Relaxed structures: Pnnm In4Se3(010) on R3m CsGeI3(11-20)

2 cells of In4Se3(010) on 2 of CsGeI3(11-20), with [001] along [1-102]; the film is strained by +4.3% and −4.0% in the plane and −0.4% along its normal. The learned potential PET-MAD placed the film on the substrate, for up to three pairs of terminations. DFT then relaxed up to 6 Å on each side of the interface, with the rest of the substrate held and the rest of the film rigid, and the same atoms of each slab alone.

The interface (12 Cs, 12 Ge, 36 I, 48 In and 36 Se atoms), relaxed in r2SCAN+rVV10:
144
Lattice="0.2331 8.5009 0 -11.9106 0 0 0 0 64.8" pbc="T T F"
I -8.738 2.799 6.608
I -2.783 2.799 6.608
Ge -8.727 0.594 8.199
Ge -2.771 0.594 8.199
I -6.011 0.033 8.283
I -0.056 0.033 8.283
Cs -11.748 4.217 8.762
Cs -5.792 4.217 8.762
I -8.765 6.309 10.513
I -2.81 6.309 10.513
I -8.875 1.965 10.578
I -2.919 1.965 10.578
I -5.892 4.215 12.62
I 0.064 4.215 12.62
Ge -8.634 4.501 12.62
Ge -2.679 4.501 12.62
Cs -5.724 8.499 12.62
Cs 0.231 8.499 12.62
I -8.901 2.07 14.723
I -2.946 2.07 14.723
I -8.785 6.321 14.685
I -2.829 6.321 14.685
Ge -8.751 0.25 16.789
Ge -2.795 0.25 16.789
Cs -5.84 4.248 16.789
Cs 0.115 4.248 16.789
I -5.775 8.465 16.789
I 0.18 8.465 16.789
I -8.901 2.07 18.855
I -2.946 2.07 18.855
I -8.785 6.321 18.893
I -2.829 6.321 18.893
I -5.892 4.215 20.959
I 0.064 4.215 20.959
Ge -8.634 4.501 20.959
Ge -2.679 4.501 20.959
Cs -5.724 8.499 20.959
Cs 0.231 8.499 20.959
I -8.785 6.321 23.025
I -2.829 6.321 23.025
I -8.901 2.07 23.062
I -2.946 2.07 23.062
Ge -8.751 0.25 25.128
Ge -2.795 0.25 25.128
Cs -5.84 4.248 25.128
Cs 0.115 4.248 25.128
I -5.775 8.465 25.128
I 0.18 8.465 25.128
I -8.944 6.092 27.032
I -2.89 2.112 27.183
I -8.891 1.96 27.313
I -2.657 6.263 27.279
Cs -0.055 0.025 29.017
I -5.871 4.423 29.07
Cs -5.709 0.102 29.164
Ge -8.584 4.724 29.335
I 0.086 4.225 29.619
Ge -2.613 4.835 29.635
I -8.631 7.103 30.804
I -2.589 6.953 31.301
Se -6.138 0.66 32.93
Se -6.021 4.829 32.94
In -9.001 0.86 33.332
In -8.913 4.788 33.275
In -5.795 2.747 34.532
In -5.737 6.971 34.454
Se -8.283 7.038 35.44
Se -8.302 2.76 35.626
In -4.44 2.724 36.938
In -4.332 6.988 36.862
In -8.296 0.613 37.295
In -8.184 4.948 37.278
Se -11.743 2.748 37.485
Se -11.656 7.003 37.473
Se -5.806 0.609 38.127
Se -5.691 4.91 38.102
In -2.189 2.744 38.572
In -2.106 6.995 38.552
In -10.645 0.571 38.736
In -10.531 4.855 38.732
Se -2.478 0.624 40.24
Se -2.361 4.875 40.24
In -5.432 2.823 40.54
In -5.315 7.074 40.54
Se -8.308 2.731 40.573
Se -8.191 6.981 40.573
In -11.874 0.588 41.205
In -11.758 4.838 41.205
In -8.485 0.613 42.194
In -8.368 4.863 42.194
Se -0.015 2.721 42.824
Se 0.102 6.971 42.824
In -2.896 2.622 42.86
In -2.779 6.872 42.86
Se -5.972 0.572 43.169
Se -5.855 4.822 43.169
In -9.907 0.661 44.567
In -9.79 4.912 44.567
In -6.096 2.7 44.863
In -5.98 6.95 44.863
Se -2.627 0.6 45.253
Se -2.511 4.851 45.253
Se -8.527 2.731 45.839
Se -8.411 6.982 45.839
In -0.197 0.582 46.232
In -0.081 4.833 46.232
In -3.891 2.762 46.523
In -3.774 7.012 46.523
Se 0.039 2.709 47.926
Se 0.156 6.96 47.926
In -8.914 0.502 48.235
In -8.797 4.753 48.235
Se -6.043 0.6 48.263
Se -5.926 4.85 48.263
In -2.475 2.743 48.901
In -2.358 6.994 48.901
In -5.866 2.719 49.883
In -5.749 6.969 49.883
Se -2.412 0.613 50.52
In -11.441 0.69 50.543
In -11.325 4.94 50.543
Se -2.295 4.864 50.52
Se -8.379 2.753 50.857
Se -8.262 7.004 50.857
In -4.615 2.729 52.347
In -4.498 6.98 52.347
In -8.202 0.625 52.547
In -8.085 4.875 52.547
Se -11.688 2.758 52.964
Se -11.571 7.008 52.964
Se -5.825 0.637 53.601
Se -5.708 4.887 53.601
In -2.269 2.775 53.804
In -2.153 7.025 53.804
In -10.454 0.601 54.184
In -10.338 4.851 54.184
Se -2.426 0.648 55.569
Se -2.309 4.898 55.569
In -11.794 0.593 56.614
In -11.677 4.843 56.614
In -2.924 2.802 57.817
In -2.807 7.053 57.817
Se -0.056 2.726 58.173
Se 0.061 6.976 58.173

The strained slab of Pnnm In4Se3(010) alone (48 In and 36 Se atoms), relaxed in r2SCAN+rVV10:
84
Lattice="0.2331 8.5009 0 -11.9106 0 0 0 0 38.4" pbc="T T F"
Se -6.104 0.603 6.584
Se -5.987 4.853 6.583
In -8.954 0.677 6.938
In -8.837 4.927 6.937
In -5.825 2.72 8.146
In -5.709 6.97 8.146
Se -8.37 2.775 9.172
Se -8.254 7.026 9.172
In -4.457 2.729 10.554
In -4.34 6.979 10.553
In -8.312 0.654 10.941
In -8.195 4.905 10.941
Se -11.77 2.75 11.137
Se -11.654 7 11.137
Se -5.824 0.633 11.76
Se -5.707 4.883 11.761
In -2.22 2.745 12.216
In -2.104 6.996 12.216
In -10.661 0.586 12.392
In -10.543 4.837 12.392
Se -2.499 0.625 13.895
Se -2.382 4.876 13.895
Se -8.329 2.732 14.227
In -5.453 2.825 14.195
Se -8.212 6.983 14.227
In -5.336 7.075 14.195
In 0.015 0.589 14.86
In 0.132 4.84 14.86
In -8.506 0.614 15.848
In -8.389 4.865 15.848
In -2.917 2.623 16.514
Se -0.036 2.722 16.479
In -2.8 6.874 16.514
Se 0.081 6.972 16.479
Se -5.993 0.573 16.823
Se -5.876 4.823 16.823
In -9.928 0.662 18.222
In -9.812 4.913 18.222
In -6.117 2.701 18.518
In -6.001 6.951 18.518
Se -2.648 0.602 18.908
Se -2.532 4.852 18.908
Se -8.548 2.732 19.494
Se -8.432 6.983 19.494
In -0.219 0.584 19.887
In -0.102 4.834 19.887
In -3.912 2.763 20.178
In -3.795 7.014 20.178
Se 0.018 2.71 21.581
Se 0.135 6.961 21.581
In -8.935 0.504 21.889
Se -6.064 0.601 21.918
In -8.819 4.754 21.889
Se -5.947 4.851 21.918
In -2.496 2.745 22.555
In -2.379 6.995 22.555
In -5.887 2.72 23.537
In -5.77 6.97 23.537
Se -2.433 0.614 24.174
In -11.462 0.691 24.198
In -11.346 4.941 24.198
Se -2.316 4.865 24.174
Se -8.4 2.754 24.511
Se -8.283 7.005 24.511
In -4.636 2.73 26.001
In -4.519 6.981 26.001
In -8.223 0.626 26.201
In -8.107 4.877 26.201
Se -11.709 2.759 26.619
Se -11.592 7.009 26.619
Se -5.846 0.638 27.256
Se -5.729 4.888 27.256
In -2.29 2.776 27.459
In -2.174 7.026 27.459
In -10.475 0.602 27.839
In -10.359 4.853 27.839
Se -2.447 0.649 29.224
Se -2.33 4.899 29.224
In -11.815 0.594 30.268
In -11.698 4.845 30.268
In -2.945 2.804 31.472
In -2.828 7.054 31.472
Se -0.077 2.727 31.828
Se 0.04 6.977 31.828
